Relaxed crystal structures

Co2Sc2O7 (Fd-3m), relaxed in r2SCAN:
{"group": "Fd-3m", "origin": 2, "cell": {"a": 9.469}, "sites": [["Sc", "16c", 0, 0, 0], ["Co", "16d", 0.5, 0.5, 0.5], ["O", "8a", 0.125, 0.125, 0.125], ["O", "48f", 0.4167, 0.125, 0.125]]}

In2Rh2O7 (Fd-3m), relaxed in r2SCAN:
{"group": "Fd-3m", "origin": 2, "cell": {"a": 9.948}, "sites": [["In", "16c", 0, 0, 0], ["Rh", "16d", 0.5, 0.5, 0.5], ["O", "8a", 0.125, 0.125, 0.125], ["O", "48f", 0.4125, 0.125, 0.125]]}

Tl2Co2O7 (Fd-3m), relaxed in r2SCAN:
{"group": "Fd-3m", "origin": 2, "cell": {"a": 9.802}, "sites": [["Tl", "16c", 0, 0, 0], ["Co", "16d", 0.5, 0.5, 0.5], ["O", "8a", 0.125, 0.125, 0.125], ["O", "48f", 0.427, 0.125, 0.125]]}

Cd2Pt2O7 (Fd-3m), relaxed in r2SCAN:
{"group": "Fd-3m", "origin": 2, "cell": {"a": 10.114}, "sites": [["Cd", "16c", 0, 0, 0], ["Pt", "16d", 0.5, 0.5, 0.5], ["O", "8a", 0.125, 0.125, 0.125], ["O", "48f", 0.4196, 0.125, 0.125]]}

Fe2In2O7 (Fd-3m), relaxed in r2SCAN:
{"group": "Fd-3m", "origin": 2, "cell": {"a": 9.652}, "sites": [["In", "16c", 0, 0, 0], ["Fe", "16d", 0.5, 0.5, 0.5], ["O", "8a", 0.125, 0.125, 0.125], ["O", "48f", 0.4203, 0.125, 0.125]]}

Bi2Co2O7 (Fd-3m), relaxed in r2SCAN:
{"group": "Fd-3m", "origin": 2, "cell": {"a": 9.961}, "sites": [["Bi", "16c", 0, 0, 0], ["Co", "16d", 0.5, 0.5, 0.5], ["O", "8a", 0.125, 0.125, 0.125], ["O", "48f", 0.4261, 0.125, 0.125]]}

Tl2Rh2O7 (Fd-3m), relaxed in SCAN:
{"group": "Fd-3m", "origin": 2, "cell": {"a": 10.139}, "sites": [["Tl", "16c", 0, 0, 0], ["Rh", "16d", 0.5, 0.5, 0.5], ["O", "8a", 0.125, 0.125, 0.125], ["O", "48f", 0.4212, 0.125, 0.125]]}

Pb2Rh2O7 (Fd-3m), relaxed in SCAN:
{"group": "Fd-3m", "origin": 2, "cell": {"a": 10.165}, "sites": [["Pb", "16c", 0, 0, 0], ["Rh", "16d", 0.5, 0.5, 0.5], ["O", "8a", 0.125, 0.125, 0.125], ["O", "48f", 0.4182, 0.125, 0.125]]}

Hg2Pt2O7 (Fd-3m), relaxed in SCAN:
{"group": "Fd-3m", "origin": 2, "cell": {"a": 10.165}, "sites": [["Hg", "16c", 0, 0, 0], ["Pt", "16d", 0.5, 0.5, 0.5], ["O", "8a", 0.125, 0.125, 0.125], ["O", "48f", 0.4215, 0.125, 0.125]]}

Tl2Rh2O7 (Fd-3m), relaxed in r2SCAN:
{"group": "Fd-3m", "origin": 2, "cell": {"a": 10.148}, "sites": [["Tl", "16c", 0, 0, 0], ["Rh", "16d", 0.5, 0.5, 0.5], ["O", "8a", 0.125, 0.125, 0.125], ["O", "48f", 0.4208, 0.125, 0.125]]}

Bi2Rh2O7 (Fd-3m), relaxed in SCAN:
{"group": "Fd-3m", "origin": 2, "cell": {"a": 10.267}, "sites": [["Bi", "16c", 0, 0, 0], ["Rh", "16d", 0.5, 0.5, 0.5], ["O", "8a", 0.125, 0.125, 0.125], ["O", "48f", 0.4198, 0.125, 0.125]]}

Hg2Ru2O7 (Fd-3m), relaxed in r2SCAN:
{"group": "Fd-3m", "origin": 2, "cell": {"a": 10.225}, "sites": [["Hg", "16c", 0, 0, 0], ["Ru", "16d", 0.5, 0.5, 0.5], ["O", "8a", 0.125, 0.125, 0.125], ["O", "48f", 0.4333, 0.125, 0.125]]}

Hg2Pd2O7 (Fd-3m), relaxed in r2SCAN:
{"group": "Fd-3m", "origin": 2, "cell": {"a": 10.144}, "sites": [["Hg", "16c", 0, 0, 0], ["Pd", "16d", 0.5, 0.5, 0.5], ["O", "8a", 0.125, 0.125, 0.125], ["O", "48f", 0.4198, 0.125, 0.125]]}

Ag2Rh2O7 (Fd-3m), relaxed in SCAN:
{"group": "Fd-3m", "origin": 2, "cell": {"a": 9.99}, "sites": [["Ag", "16c", 0, 0, 0], ["Rh", "16d", 0.5, 0.5, 0.5], ["O", "8a", 0.125, 0.125, 0.125], ["O", "48f", 0.4236, 0.125, 0.125]]}

Hg2Co2O7 (Fd-3m), relaxed in r2SCAN:
{"group": "Fd-3m", "origin": 2, "cell": {"a": 9.809}, "sites": [["Hg", "16c", 0, 0, 0], ["Co", "16d", 0.5, 0.5, 0.5], ["O", "8a", 0.125, 0.125, 0.125], ["O", "48f", 0.4323, 0.125, 0.125]]}

Au2Rh2O7 (Fd-3m), relaxed in r2SCAN:
{"group": "Fd-3m", "origin": 2, "cell": {"a": 10.023}, "sites": [["Au", "16c", 0, 0, 0], ["Rh", "16d", 0.5, 0.5, 0.5], ["O", "8a", 0.125, 0.125, 0.125], ["O", "48f", 0.422, 0.125, 0.125]]}

Cd2Rh2O7 (Fd-3m), relaxed in r2SCAN:
{"group": "Fd-3m", "origin": 2, "cell": {"a": 10.076}, "sites": [["Cd", "16c", 0, 0, 0], ["Rh", "16d", 0.5, 0.5, 0.5], ["O", "8a", 0.125, 0.125, 0.125], ["O", "48f", 0.4241, 0.125, 0.125]]}
